Relaxed structures: P31c Si3N4(10-10) on P21/m Bi2In4S9(100)

3 cells of Si3N4(10-10) on 2 of Bi2In4S9(100), with [1-210] along [010]; the film is strained by +1.4% and −3.5% in the plane and +0.7% along its normal. The learned potential PET-MAD placed the film on the substrate, for up to three pairs of terminations. DFT then relaxed up to 6 Å on each side of the interface, with the rest of the substrate held and the rest of the film rigid, and the same atoms of each slab alone.

The interface (16 Bi, 32 In, 144 N, 72 S and 108 Si atoms), relaxed in r2SCAN+rVV10:
372
Lattice="7.8496 0 0 0 16.2439 0 0 0 60.48" pbc="T T F"
S 2.929 5.551 7.534
S 6.854 5.551 7.534
S 0.951 9.262 7.873
S 4.875 9.262 7.873
In 2.913 7.963 8.509
In 6.838 7.963 8.509
In 0.965 4.949 8.945
In 4.89 4.949 8.945
S 0.971 2.602 9.651
S 4.895 2.602 9.651
S 0.975 6.978 10.383
S 4.9 6.978 10.383
In 2.934 2.28 11.284
In 6.859 2.28 11.284
S 2.94 15.948 11.261
S 6.865 15.948 11.261
S 2.946 4.433 12.619
S 6.871 4.433 12.619
In 0.987 6.021 12.7
In 4.911 6.021 12.7
Bi 0.983 10.197 12.818
Bi 4.907 10.197 12.818
Bi 0.981 15.536 13.072
Bi 4.906 15.536 13.072
S 2.945 7.961 13.203
S 6.87 7.961 13.203
S 2.943 11.99 13.152
S 6.868 11.99 13.152
S 0.981 1.847 13.288
S 4.906 1.847 13.288
S 0.981 5.819 15.329
S 4.906 5.819 15.329
S 2.944 16.067 15.253
S 6.868 16.067 15.253
Bi 2.944 2.405 15.437
Bi 6.868 2.405 15.437
S 0.981 9.945 15.386
S 4.906 9.945 15.386
Bi 2.944 7.592 15.775
Bi 6.868 7.592 15.775
In 2.944 11.81 15.827
In 6.868 11.81 15.827
S 0.981 13.413 15.934
S 4.906 13.413 15.934
S 0.981 1.923 17.248
S 4.906 1.923 17.248
In 0.981 15.569 17.22
In 4.906 15.569 17.22
S 2.944 11.232 18.343
S 6.868 11.232 18.343
S 2.944 4.731 18.426
S 6.868 4.731 18.426
S 0.981 7.913 18.397
S 4.906 7.913 18.397
S 2.944 15.403 18.861
S 6.868 15.403 18.861
In 0.981 3.848 19.654
In 4.906 3.848 19.654
In 0.981 10.101 19.735
In 4.906 10.101 19.735
In 2.944 6.976 19.897
In 6.868 6.976 19.897
In 2.944 13.229 19.978
In 6.868 13.229 19.978
S 0.981 1.673 20.77
S 4.906 1.673 20.77
S 2.944 9.163 21.234
S 6.868 9.163 21.234
S 0.981 12.346 21.206
S 4.906 12.346 21.206
S 0.981 5.844 21.288
S 4.906 5.844 21.288
In 2.944 1.508 22.411
In 6.868 1.508 22.411
S 2.944 15.154 22.384
S 6.868 15.154 22.384
S 2.944 3.663 23.698
S 6.868 3.663 23.698
In 0.981 5.267 23.804
In 4.906 5.267 23.804
Bi 0.981 9.485 23.856
Bi 4.906 9.485 23.856
S 2.944 7.131 24.245
S 6.868 7.131 24.245
Bi 0.981 14.671 24.194
Bi 4.906 14.671 24.194
S 2.944 11.258 24.302
S 6.868 11.258 24.302
S 0.981 1.01 24.378
S 4.906 1.01 24.378
S 0.99 9.069 26.424
S 4.894 9.097 26.431
S 6.852 15.202 26.353
S 2.981 15.266 26.356
S 0.978 5.071 26.469
S 4.907 5.059 26.465
Bi 6.891 1.524 26.567
Bi 2.963 1.581 26.572
Bi 6.855 6.847 26.815
Bi 2.953 6.883 26.81
In 6.916 11.188 26.866
In 2.912 10.903 26.975
S 1.089 12.667 26.961
S 4.843 12.544 27.321
S 1.015 1.135 28.376
S 4.918 1.21 28.387
In 1.09 14.794 28.36
In 4.936 14.89 28.358
S 6.922 10.215 29.111
S 2.947 9.814 29.305
S 6.953 14.619 29.946
S 3.024 14.38 29.991
In 3.324 11.949 30.466
In 6.843 12.246 30.465
In 0.822 8.851 30.684
S 6.465 7.888 31.252
S 1.989 6.835 31.498
S 1.104 11.531 31.698
S 5.106 11.93 32.178
In 5.771 9.495 32.821
Si 1.359 6.945 33.541
Si 1.272 12.31 33.706
Si 1.358 1.543 33.886
N 1.614 8.605 34.039
N 1.645 13.931 34.048
N 1.678 3.163 34.059
N 4.458 3.713 34.191
N 4.465 14.476 34.209
N 7.606 7.076 34.343
N 4.409 9.161 34.313
N 2.277 0.301 34.383
N 7.602 1.663 34.408
N 2.22 5.792 34.416
N 7.548 12.469 34.417
N 2.259 11.205 34.472
Si 2.967 4.204 34.552
Si 2.842 9.591 34.583
Si 2.953 14.914 34.56
N 6.978 4.426 34.742
N 6.89 9.791 34.767
N 6.988 15.238 34.773
Si 0.205 3.239 35.031
Si 0.197 8.576 35.035
Si 0.206 14.02 35.036
Si 5.391 4.148 35.48
Si 7.132 5.92 35.508
Si 5.391 14.972 35.491
Si 7.118 0.486 35.558
Si 7.114 11.315 35.574
Si 5.211 9.601 35.768
N 5.533 0.377 36.204
Si 2.182 0.462 36.193
N 5.55 5.806 36.194
Si 2.147 5.906 36.15
Si 2.194 11.323 36.212
N 5.547 11.225 36.286
N 2.924 4.425 36.371
N 3.019 9.813 36.387
N 2.932 15.215 36.363
N 0.558 0.484 36.735
N 3.067 1.766 36.748
N 0.587 3.149 36.722
N 0.535 5.933 36.729
N 0.587 8.588 36.722
N 0.563 11.282 36.738
N 0.588 13.95 36.732
N 5.648 3.023 36.84
N 3.07 7.182 36.754
N 3.079 12.602 36.793
N 5.62 8.422 36.94
N 5.651 13.865 36.862
Si 4.744 1.563 37.162
Si 4.731 6.919 37.19
Si 4.745 12.437 37.215
Si 2.228 3.178 37.266
Si 2.232 8.567 37.28
Si 2.215 14 37.286
Si 7.087 3.169 37.784
Si 7.107 8.57 37.821
Si 7.097 14.006 37.796
Si 0.272 0.486 38.421
Si 0.271 5.884 38.413
Si 0.27 11.308 38.428
N 7.17 1.821 38.847
N 7.196 4.511 38.844
N 7.202 9.927 38.849
N 7.166 12.645 38.842
N 7.206 15.343 38.848
N 4.529 1.276 38.892
N 4.526 6.663 38.909
N 7.183 7.229 38.865
N 4.529 12.101 38.911
N 2.333 3.092 38.992
N 2.338 8.511 38.993
N 2.334 13.921 39.001
N 1.758 0.365 39.31
N 1.758 5.78 39.31
N 1.758 11.194 39.31
Si 2.95 1.576 39.585
Si 2.95 6.99 39.585
Si 2.95 12.405 39.585
Si 5.876 1.574 39.951
Si 5.876 6.989 39.951
Si 5.876 12.404 39.951
Si 1.947 4.285 40.164
Si 1.947 9.699 40.164
Si 1.947 15.114 40.164
Si 6.875 4.28 40.523
Si 6.875 9.695 40.523
Si 6.875 15.11 40.523
N 5.683 3.071 40.804
N 5.683 8.485 40.804
N 5.683 13.9 40.804
N 6.234 0.361 41.114
N 6.234 5.776 41.114
N 6.234 11.191 41.114
N 0.593 3.951 41.186
N 0.593 9.366 41.186
N 0.593 14.78 41.186
N 3.296 1.821 41.275
N 3.237 4.522 41.306
N 3.296 7.236 41.275
N 3.237 9.937 41.306
N 3.296 12.65 41.275
N 3.237 15.352 41.306
Si 4.218 3.196 41.722
Si 4.218 8.61 41.722
Si 4.218 14.025 41.722
Si 3.175 0.487 42.323
Si 3.175 5.902 42.323
Si 3.175 11.316 42.323
Si 6.151 0.487 42.837
Si 6.151 5.902 42.837
Si 6.151 11.316 42.837
Si 0.802 4.285 42.867
Si 0.802 9.699 42.867
Si 0.802 15.114 42.867
N 1.637 0.366 43.116
N 1.637 5.781 43.116
N 1.637 11.195 43.116
N 4.518 0.488 43.43
N 4.521 3.197 43.432
N 7.009 4.522 43.399
N 4.518 5.903 43.43
N 4.521 8.612 43.432
N 7.009 9.937 43.399
N 4.518 11.318 43.43
N 4.521 14.026 43.432
N 7.009 15.352 43.399
N 7.009 1.816 43.459
N 7.009 7.231 43.459
N 7.009 12.646 43.459
N 1.64 3.07 43.75
N 1.64 8.485 43.75
N 1.64 13.899 43.75
Si 0.8 1.578 44.003
Si 6.152 3.195 44.027
Si 0.8 6.992 44.003
Si 6.152 8.609 44.027
Si 0.8 12.407 44.003
Si 6.152 14.024 44.027
Si 3.179 3.192 44.54
Si 3.179 8.607 44.54
Si 3.179 14.022 44.54
Si 4.219 0.489 45.14
Si 4.219 5.903 45.14
Si 4.219 11.318 45.14
N 3.239 1.816 45.559
N 3.297 4.527 45.586
N 3.239 7.23 45.559
N 3.297 9.942 45.586
N 3.239 12.645 45.559
N 3.297 15.357 45.586
N 0.595 1.243 45.684
N 0.595 6.658 45.684
N 0.595 12.073 45.684
N 6.229 3.071 45.752
N 6.229 8.486 45.752
N 6.229 13.9 45.752
N 5.682 0.365 46.061
N 5.682 5.78 46.061
N 5.682 11.194 46.061
Si 6.875 1.576 46.337
Si 6.875 6.99 46.337
Si 6.875 12.405 46.337
Si 1.951 1.574 46.703
Si 1.951 6.989 46.703
Si 1.951 12.404 46.703
Si 5.871 4.285 46.915
Si 5.871 9.699 46.915
Si 5.871 15.114 46.915
Si 2.95 4.28 47.275
Si 2.95 9.695 47.275
Si 2.95 15.11 47.275
N 1.758 3.071 47.556
N 1.758 8.485 47.556
N 1.758 13.9 47.556
N 2.31 0.361 47.866
N 4.517 3.951 47.938
N 2.31 5.776 47.866
N 4.517 9.366 47.938
N 2.31 11.191 47.866
N 4.517 14.78 47.938
N 7.197 1.807 48.013
N 7.172 4.525 48
N 7.197 7.221 48.013
N 7.172 9.94 48
N 7.197 12.636 48.013
N 7.172 15.354 48
Si 0.268 3.186 48.433
Si 0.268 8.601 48.433
Si 0.268 14.015 48.433
Si 7.09 0.457 49.053
Si 7.09 5.872 49.053
Si 7.09 11.287 49.053
Si 2.209 0.444 49.577
Si 2.209 5.859 49.577
Si 2.209 11.274 49.577
Si 4.738 4.253 49.667
Si 4.738 9.667 49.667
Si 4.738 15.082 49.667
N 5.642 0.305 49.977
N 5.642 5.72 49.977
N 5.642 11.135 49.977
N 0.578 0.439 50.125
N 0.548 3.201 50.12
N 3.065 4.465 50.096
N 0.578 5.854 50.125
N 0.548 8.615 50.12
N 3.065 9.88 50.096
N 0.578 11.269 50.125
N 0.548 14.03 50.12
N 3.065 15.294 50.096
N 2.933 1.681 50.465
N 2.933 7.096 50.465
N 2.933 12.511 50.465
N 5.526 3.072 50.621
Si 2.172 3.157 50.635
N 5.526 8.487 50.621
Si 2.172 8.571 50.635
N 5.526 13.902 50.621
Si 2.172 13.986 50.635
Si 5.392 1.417 51.337
Si 7.096 3.203 51.281
Si 5.392 6.832 51.337
Si 7.096 8.618 51.281
Si 5.392 12.247 51.337
Si 7.096 14.032 51.281
Si 0.189 0.529 51.807
Si 0.189 5.944 51.807
Si 0.189 11.359 51.807
N 6.972 1.727 52.086
N 6.972 7.141 52.086
N 6.972 12.556 52.086
Si 2.984 1.403 52.268
Si 2.984 6.817 52.268
Si 2.984 12.232 52.268
N 2.264 3.02 52.438
N 7.573 4.377 52.44
N 2.264 8.434 52.438
N 7.573 9.792 52.44
N 2.264 13.849 52.438
N 7.573 15.206 52.44
N 4.472 0.932 52.617
N 4.472 6.347 52.617
N 4.472 11.761 52.617
N 1.657 0.446 52.784
N 1.657 5.86 52.784
N 1.657 11.275 52.784
Si 1.322 4.236 52.968
Si 1.322 9.65 52.968
Si 1.322 15.065 52.968

The strained slab of P31c Si3N4(10-10) alone (144 N and 108 Si atoms), relaxed in r2SCAN+rVV10:
252
Lattice="7.8496 0 0 0 16.2439 0 0 0 33.6" pbc="T T F"
Si 1.348 1.544 7.264
Si 1.348 6.958 7.264
Si 1.348 12.373 7.264
N 1.682 3.162 7.436
N 1.682 8.576 7.436
N 1.682 13.991 7.436
N 4.491 3.662 7.582
N 4.49 9.077 7.582
N 4.491 14.491 7.582
N 2.288 0.326 7.77
N 7.596 1.683 7.787
N 2.288 5.741 7.77
N 7.596 7.098 7.787
N 2.288 11.155 7.77
N 7.596 12.513 7.787
Si 3.002 4.131 7.951
Si 3.001 9.546 7.951
Si 3.002 14.961 7.951
N 6.993 4.449 8.13
N 6.993 9.863 8.13
N 6.993 15.278 8.13
Si 0.211 3.25 8.413
Si 0.211 8.665 8.413
Si 0.211 14.08 8.413
Si 7.114 0.509 8.94
Si 5.409 4.138 8.87
Si 7.114 5.924 8.94
Si 5.409 9.553 8.87
Si 7.113 11.339 8.94
Si 5.409 14.967 8.87
N 5.538 0.373 9.592
Si 2.181 0.468 9.579
N 5.538 5.787 9.592
Si 2.181 5.882 9.58
N 5.538 11.202 9.592
Si 2.181 11.297 9.58
N 2.943 4.399 9.746
N 2.943 9.814 9.746
N 2.943 15.229 9.746
N 0.558 0.502 10.111
N 3.076 1.767 10.127
N 0.596 3.154 10.099
N 0.558 5.916 10.111
N 3.076 7.181 10.127
N 0.596 8.569 10.099
N 0.558 11.331 10.111
N 3.076 12.596 10.127
N 0.596 13.984 10.099
N 5.665 3.014 10.218
N 5.665 8.428 10.218
N 5.665 13.843 10.218
Si 4.752 1.558 10.543
Si 4.752 6.973 10.543
Si 4.752 12.387 10.543
Si 2.228 3.163 10.651
Si 2.228 8.578 10.651
Si 2.228 13.992 10.651
Si 7.098 3.171 11.167
Si 7.098 8.585 11.167
Si 7.098 14 11.167
Si 0.275 0.484 11.797
Si 0.275 5.898 11.797
Si 0.275 11.313 11.797
N 7.182 1.824 12.224
N 7.205 4.517 12.215
N 7.182 7.239 12.224
N 7.205 9.932 12.215
N 7.182 12.654 12.224
N 7.205 15.346 12.215
N 4.536 1.278 12.265
N 4.536 6.693 12.265
N 4.536 12.107 12.265
N 2.34 3.093 12.366
N 2.34 8.508 12.366
N 2.34 13.922 12.366
N 1.765 0.367 12.678
N 1.765 5.782 12.678
N 1.765 11.196 12.678
Si 2.958 1.578 12.954
Si 2.958 6.992 12.954
Si 2.958 12.407 12.954
Si 5.883 1.576 13.32
Si 5.883 6.991 13.32
Si 5.883 12.406 13.32
Si 1.954 4.287 13.532
Si 1.954 9.701 13.532
Si 1.954 15.116 13.532
Si 6.883 4.282 13.891
Si 6.883 9.697 13.891
Si 6.883 15.111 13.891
N 5.69 3.073 14.172
N 5.69 8.487 14.172
N 5.69 13.902 14.172
N 6.242 0.363 14.482
N 6.242 5.778 14.482
N 6.242 11.193 14.482
N 3.304 1.823 14.643
N 0.6 3.953 14.555
N 3.304 7.238 14.643
N 0.6 9.368 14.555
N 3.304 12.652 14.643
N 0.6 14.783 14.555
N 3.245 4.524 14.675
N 3.245 9.939 14.675
N 3.245 15.354 14.675
Si 4.226 3.198 15.091
Si 4.226 8.612 15.091
Si 4.226 14.027 15.091
Si 3.183 0.489 15.691
Si 3.183 5.904 15.691
Si 3.183 11.318 15.691
Si 6.158 0.489 16.206
Si 0.81 4.287 16.235
Si 6.158 5.904 16.206
Si 0.81 9.701 16.235
Si 6.158 11.318 16.206
Si 0.81 15.116 16.235
N 1.645 0.368 16.485
N 1.645 5.783 16.485
N 1.645 11.197 16.485
N 4.526 0.49 16.799
N 7.017 1.818 16.827
N 4.528 3.199 16.8
N 7.016 4.524 16.767
N 4.526 5.905 16.799
N 7.017 7.233 16.827
N 4.528 8.614 16.8
N 7.016 9.939 16.767
N 4.526 11.32 16.799
N 7.017 12.648 16.827
N 4.528 14.028 16.8
N 7.016 15.354 16.767
N 1.647 3.072 17.118
N 1.647 8.487 17.118
N 1.647 13.901 17.118
Si 0.807 1.58 17.371
Si 6.16 3.196 17.395
Si 0.807 6.995 17.371
Si 6.16 8.611 17.395
Si 0.807 12.409 17.371
Si 6.16 14.026 17.395
Si 3.187 3.194 17.908
Si 3.187 8.609 17.908
Si 3.187 14.024 17.908
Si 4.227 0.491 18.508
Si 4.227 5.905 18.508
Si 4.227 11.32 18.508
N 3.247 1.818 18.927
N 3.247 7.232 18.927
N 3.247 12.647 18.927
N 3.305 4.529 18.954
N 3.305 9.944 18.954
N 3.305 15.359 18.954
N 0.603 1.245 19.052
N 6.236 3.073 19.12
N 0.603 6.66 19.052
N 6.236 8.488 19.12
N 0.603 12.075 19.052
N 6.236 13.902 19.12
N 5.69 0.367 19.43
N 5.69 5.782 19.43
N 5.69 11.196 19.43
Si 6.883 1.578 19.706
Si 6.883 6.992 19.706
Si 6.883 12.407 19.706
Si 1.958 1.576 20.071
Si 1.958 6.991 20.071
Si 1.958 12.406 20.071
Si 5.879 4.287 20.284
Si 5.879 9.701 20.284
Si 5.879 15.116 20.284
Si 2.958 4.282 20.643
Si 2.958 9.697 20.643
Si 2.958 15.111 20.643
N 1.766 3.073 20.924
N 1.766 8.487 20.924
N 1.766 13.902 20.924
N 2.317 0.363 21.234
N 2.317 5.778 21.234
N 2.317 11.193 21.234
N 4.525 3.953 21.306
N 4.525 9.368 21.306
N 4.525 14.783 21.306
N 7.204 1.809 21.381
N 7.179 4.527 21.369
N 7.204 7.223 21.381
N 7.179 9.942 21.369
N 7.204 12.638 21.381
N 7.179 15.357 21.369
Si 0.276 3.188 21.801
Si 0.276 8.602 21.801
Si 0.276 14.017 21.801
Si 7.097 0.459 22.421
Si 7.097 5.874 22.421
Si 7.097 11.289 22.421
Si 2.217 0.446 22.945
Si 2.217 5.861 22.945
Si 2.217 11.276 22.945
Si 4.746 4.255 23.035
Si 4.746 9.669 23.035
Si 4.746 15.084 23.035
N 5.649 0.307 23.345
N 5.649 5.722 23.345
N 5.649 11.137 23.345
N 0.586 0.441 23.494
N 0.555 3.203 23.488
N 3.073 4.467 23.464
N 0.586 5.856 23.494
N 0.555 8.617 23.488
N 3.073 9.882 23.464
N 0.586 11.271 23.494
N 0.555 14.032 23.488
N 3.073 15.296 23.464
N 2.941 1.683 23.833
N 2.941 7.098 23.833
N 2.941 12.513 23.833
N 5.534 3.074 23.989
Si 2.18 3.159 24.003
N 5.534 8.489 23.989
Si 2.18 8.573 24.003
N 5.534 13.904 23.989
Si 2.18 13.988 24.003
Si 7.104 3.205 24.649
Si 7.104 8.62 24.649
Si 7.104 14.034 24.649
Si 5.399 1.419 24.706
Si 5.399 6.834 24.706
Si 5.399 12.249 24.706
Si 0.196 0.531 25.175
Si 0.196 5.946 25.175
Si 0.196 11.361 25.175
N 6.979 1.729 25.454
N 6.979 7.143 25.454
N 6.979 12.558 25.454
Si 2.991 1.405 25.636
Si 2.991 6.819 25.636
Si 2.991 12.234 25.636
N 2.272 3.022 25.806
N 7.58 4.379 25.809
N 2.272 8.436 25.806
N 7.58 9.794 25.809
N 2.272 13.851 25.806
N 7.58 15.208 25.809
N 4.48 0.934 25.986
N 4.48 6.349 25.986
N 4.48 11.763 25.986
N 1.665 0.448 26.152
N 1.665 5.862 26.152
N 1.665 11.277 26.152
Si 1.33 4.238 26.336
Si 1.33 9.652 26.336
Si 1.33 15.067 26.336

The interface (16 Bi, 32 In, 144 N, 72 S and 108 Si atoms), relaxed in r2SCAN+rVV10:
372
Lattice="7.8496 0 0 0 16.2439 0 0 0 60.48" pbc="T T F"
S 2.929 5.551 7.48
S 6.854 5.551 7.48
S 0.951 9.262 7.819
S 4.875 9.262 7.819
In 2.913 7.963 8.455
In 6.838 7.963 8.455
In 0.965 4.949 8.892
In 4.89 4.949 8.892
S 0.971 2.602 9.597
S 4.895 2.602 9.597
S 0.975 6.978 10.33
S 4.9 6.978 10.33
In 2.934 2.28 11.23
In 6.859 2.28 11.23
S 2.94 15.948 11.207
S 6.865 15.948 11.207
S 2.946 4.433 12.565
S 6.871 4.433 12.565
In 0.987 6.021 12.646
In 4.911 6.021 12.646
Bi 0.983 10.197 12.764
Bi 4.907 10.197 12.764
Bi 0.981 15.536 13.018
Bi 4.906 15.536 13.018
S 2.945 7.961 13.149
S 6.87 7.961 13.149
S 2.943 11.99 13.099
S 6.868 11.99 13.099
S 0.981 1.847 13.234
S 4.906 1.847 13.234
S 2.944 16.067 15.2
S 6.868 16.067 15.2
S 0.981 5.819 15.276
S 4.906 5.819 15.276
S 0.981 9.945 15.332
S 4.906 9.945 15.332
Bi 2.944 2.405 15.384
Bi 6.868 2.405 15.384
Bi 2.944 7.592 15.722
Bi 6.868 7.592 15.722
In 2.944 11.81 15.773
In 6.868 11.81 15.773
S 0.981 13.413 15.88
S 4.906 13.413 15.88
S 0.981 1.923 17.194
S 4.906 1.923 17.194
In 0.981 15.569 17.166
In 4.906 15.569 17.166
S 0.981 7.913 18.343
S 4.906 7.913 18.343
S 2.944 11.232 18.289
S 6.868 11.232 18.289
S 2.944 4.731 18.372
S 6.868 4.731 18.372
S 2.944 15.403 18.808
S 6.868 15.403 18.808
In 0.981 3.848 19.6
In 4.906 3.848 19.6
In 0.981 10.101 19.681
In 4.906 10.101 19.681
In 2.944 6.976 19.843
In 6.868 6.976 19.843
In 2.944 13.229 19.924
In 6.868 13.229 19.924
S 0.981 1.673 20.716
S 4.906 1.673 20.716
S 0.981 5.844 21.235
S 4.906 5.844 21.235
S 2.944 9.163 21.181
S 6.868 9.163 21.181
S 0.981 12.346 21.152
S 4.906 12.346 21.152
S 2.944 15.154 22.33
S 6.868 15.154 22.33
In 2.944 1.508 22.358
In 6.868 1.508 22.358
S 2.944 3.663 23.644
S 6.868 3.663 23.644
In 0.981 5.267 23.751
In 4.906 5.267 23.751
Bi 0.981 9.485 23.802
Bi 4.906 9.485 23.802
Bi 0.981 14.671 24.14
Bi 4.906 14.671 24.14
S 2.944 7.131 24.192
S 6.868 7.131 24.192
S 2.944 11.258 24.248
S 6.868 11.258 24.248
S 0.981 1.01 24.324
S 4.906 1.01 24.324
S 6.874 15.22 26.228
S 2.963 15.226 26.28
S 0.981 5.049 26.42
S 4.902 5.049 26.417
Bi 6.897 1.528 26.535
Bi 2.966 1.559 26.543
S 0.968 9.103 26.461
S 4.902 9.116 26.452
Bi 2.947 6.821 26.746
Bi 6.878 6.835 26.741
In 6.893 10.998 26.893
In 3.005 11.086 26.966
S 0.991 12.555 26.973
S 4.978 12.603 26.983
In 1.112 14.8 28.239
S 1.016 1.169 28.308
S 4.92 1.176 28.318
In 4.938 14.833 28.312
S 6.686 10.249 29.495
S 2.864 10.476 29.461
S 6.99 14.608 29.693
S 2.994 14.466 29.839
In 0.485 8.895 30.885
In 4.564 9.297 30.95
In 6.74 12.473 30.951
In 3.059 12.356 31.31
S 2.585 7.676 31.651
S 6.247 7.76 32.106
S 5.11 13.909 32.172
N 0.963 4.492 32.309
S 0.914 12.939 32.397
N 0.747 15.997 32.399
N 0.935 9.918 32.6
N 3.683 10.568 32.574
N 3.502 0.224 32.658
N 6.339 11.106 32.677
N 3.585 5.374 32.783
N 6.142 1.353 33
N 6.074 4.311 32.988
Si 2.439 9.414 33.092
Si 2.32 4.502 33.234
Si 7.567 4.933 33.221
Si 2.177 15.741 33.194
Si 7.531 0.529 33.325
Si 0.05 11.137 33.29
Si 4.763 0.471 33.69
Si 4.987 10.973 33.679
Si 4.877 5.3 33.801
Si 5.804 2.892 34.248
Si 5.914 8.216 34.303
Si 5.671 13.777 34.326
N 5.023 6.83 34.701
N 4.99 9.595 34.724
N 4.805 12.331 34.736
N 2.138 14.797 34.69
N 2.18 3.752 34.791
N 2.306 9.127 34.777
N 4.896 15.213 34.769
N 4.64 1.689 34.859
N 0.017 5.461 34.865
N 7.723 0.12 34.983
N 0.117 10.942 34.978
N 4.908 4.188 35.078
N 7.244 13.61 35.125
N 7.306 2.769 35.206
N 7.4 8.173 35.155
Si 0.628 3.966 35.533
Si 0.715 9.399 35.481
Si 0.568 14.878 35.459
Si 3.524 14.927 35.802
Si 3.497 3.978 35.922
Si 3.648 9.406 35.852
Si 7.489 6.664 36.041
Si 7.396 1.329 36.137
Si 7.464 12.15 36.085
Si 4.569 6.652 36.408
Si 4.501 12.152 36.437
Si 4.44 1.347 36.486
N 3.326 5.514 36.733
N 3.367 10.894 36.71
N 3.309 0.088 36.765
N 3.932 8.183 37.005
N 3.824 13.648 36.981
N 6.027 1.029 37.117
N 3.707 2.77 37.096
N 6.133 6.395 37.092
N 6.086 11.844 37.082
N 0.963 4.24 37.197
N 0.896 6.943 37.208
N 1.005 9.628 37.165
N 0.895 12.364 37.226
N 0.936 15.051 37.152
N 0.847 1.522 37.257
Si 1.845 0.2 37.642
Si 1.88 5.628 37.643
Si 1.889 11.028 37.627
Si 0.818 8.315 38.236
Si 0.818 13.749 38.24
Si 0.82 2.914 38.26
Si 6.291 1.309 38.785
Si 3.79 2.926 38.755
Si 6.291 6.724 38.785
Si 3.79 8.341 38.755
Si 6.291 12.139 38.785
Si 3.79 13.756 38.755
N 7.126 2.805 39.034
N 7.126 8.22 39.034
N 7.126 13.635 39.034
N 2.16 0.222 39.35
N 4.648 1.547 39.317
N 2.157 2.928 39.348
N 2.16 5.636 39.35
N 4.648 6.962 39.317
N 2.157 8.342 39.348
N 2.16 11.051 39.35
N 4.648 12.376 39.317
N 2.157 13.757 39.348
N 4.648 4.256 39.376
N 4.648 9.67 39.376
N 4.648 15.085 39.376
N 7.128 0.095 39.668
N 7.128 5.509 39.668
N 7.128 10.924 39.668
Si 3.791 0.219 39.945
Si 6.288 4.017 39.921
Si 3.791 5.634 39.945
Si 6.288 9.432 39.921
Si 3.791 11.049 39.945
Si 6.288 14.847 39.921
Si 0.818 0.217 40.458
Si 0.818 5.632 40.458
Si 0.818 11.046 40.458
Si 1.858 2.928 41.058
Si 1.858 8.343 41.058
Si 1.858 13.757 41.058
N 0.937 1.552 41.504
N 0.878 4.255 41.477
N 0.937 6.967 41.504
N 0.878 9.67 41.477
N 0.937 12.382 41.504
N 0.878 15.084 41.477
N 6.084 3.683 41.602
N 6.084 9.097 41.602
N 6.084 14.512 41.602
N 3.868 0.096 41.67
N 3.868 5.511 41.67
N 3.868 10.925 41.67
N 3.321 2.804 41.979
N 3.321 8.219 41.979
N 3.321 13.634 41.979
Si 4.514 4.015 42.255
Si 4.514 9.43 42.255
Si 4.514 14.844 42.255
Si 7.44 4.014 42.621
Si 7.44 9.428 42.621
Si 7.44 14.843 42.621
Si 3.511 1.309 42.833
Si 3.511 6.724 42.833
Si 3.511 12.139 42.833
Si 0.59 1.305 43.193
Si 0.59 6.72 43.193
Si 0.59 12.134 43.193
N 7.247 0.096 43.474
N 7.247 5.51 43.474
N 7.247 10.925 43.474
N 7.798 2.801 43.784
N 7.798 8.215 43.784
N 7.798 13.63 43.784
N 2.156 0.976 43.856
N 4.86 4.26 43.944
N 2.156 6.391 43.856
N 4.86 9.675 43.944
N 2.156 11.805 43.856
N 4.86 15.09 43.944
N 4.801 1.547 43.976
N 4.801 6.962 43.976
N 4.801 12.377 43.976
Si 5.782 0.22 44.392
Si 5.782 5.635 44.392
Si 5.782 11.05 44.392
Si 4.739 2.926 44.992
Si 4.739 8.341 44.992
Si 4.739 13.756 44.992
Si 2.366 1.309 45.537
Si 7.715 2.926 45.507
Si 2.366 6.724 45.537
Si 7.715 8.341 45.507
Si 2.366 12.139 45.537
Si 7.715 13.756 45.507
N 3.201 2.805 45.786
N 3.201 8.22 45.786
N 3.201 13.635 45.786
N 6.085 0.222 46.101
N 0.723 1.547 46.069
N 6.082 2.928 46.1
N 0.723 4.256 46.128
N 6.085 5.636 46.101
N 0.723 6.962 46.069
N 6.082 8.342 46.1
N 0.723 9.67 46.128
N 6.085 11.051 46.101
N 0.723 12.376 46.069
N 6.082 13.757 46.1
N 0.723 15.085 46.128
N 3.204 0.095 46.42
N 3.204 5.509 46.42
N 3.204 10.924 46.42
Si 7.716 0.219 46.696
Si 2.364 4.017 46.672
Si 7.716 5.634 46.696
Si 2.364 9.432 46.672
Si 7.716 11.049 46.696
Si 2.364 14.847 46.672
Si 4.743 0.217 47.21
Si 4.743 5.632 47.21
Si 4.743 11.046 47.21
Si 5.81 2.873 47.818
Si 5.81 8.288 47.818
Si 5.81 13.702 47.818
N 4.82 4.22 48.186
N 4.82 9.634 48.186
N 4.82 15.049 48.186
N 4.874 1.511 48.291
N 2.132 3.689 48.333
N 4.874 6.926 48.291
N 2.132 9.104 48.333
N 4.874 12.34 48.291
N 2.132 14.519 48.333
N 7.751 0.104 48.432
N 7.751 5.519 48.432
N 7.751 10.933 48.432
N 7.269 2.715 48.723
N 7.269 8.13 48.723
N 7.269 13.545 48.723
Si 0.525 3.993 48.938
Si 0.525 9.408 48.938
Si 0.525 14.822 48.938
Si 3.524 4.008 49.287
Si 3.524 9.422 49.287
Si 3.524 14.837 49.287
Si 7.519 1.275 49.727
Si 7.519 6.69 49.727
Si 7.519 12.104 49.727
Si 4.523 1.298 49.976
Si 4.523 6.713 49.976
Si 4.523 12.127 49.976
N 3.355 0.047 50.216
N 3.355 5.462 50.216
N 3.355 10.877 50.216
N 3.859 2.816 50.448
N 3.859 8.231 50.448
N 3.859 13.646 50.448
N 0.682 4.245 50.583
N 0.682 9.659 50.583
N 0.682 15.074 50.583
N 6.082 1.153 50.768
N 6.082 6.568 50.768
N 6.082 11.983 50.768
N 1.053 1.48 50.899
N 1.053 6.894 50.899
N 1.053 12.309 50.899
Si 1.867 5.352 51.128
Si 1.867 10.767 51.128
Si 1.867 16.182 51.128
Si 0.82 3.028 51.814
Si 0.82 8.443 51.814
Si 0.82 13.858 51.814
Si 3.626 3.126 52.11
Si 3.626 8.541 52.11
Si 3.626 13.956 52.11
Si 6.092 2.003 52.317
Si 6.092 7.418 52.317
Si 6.092 12.832 52.317
N 2.246 4.041 52.411
N 2.246 9.456 52.411
N 2.246 14.87 52.411
N 7.396 2.808 52.83
N 7.396 8.223 52.83
N 7.396 13.637 52.83
N 4.589 2.198 53.011
N 4.589 7.613 53.011
N 4.589 13.027 53.011
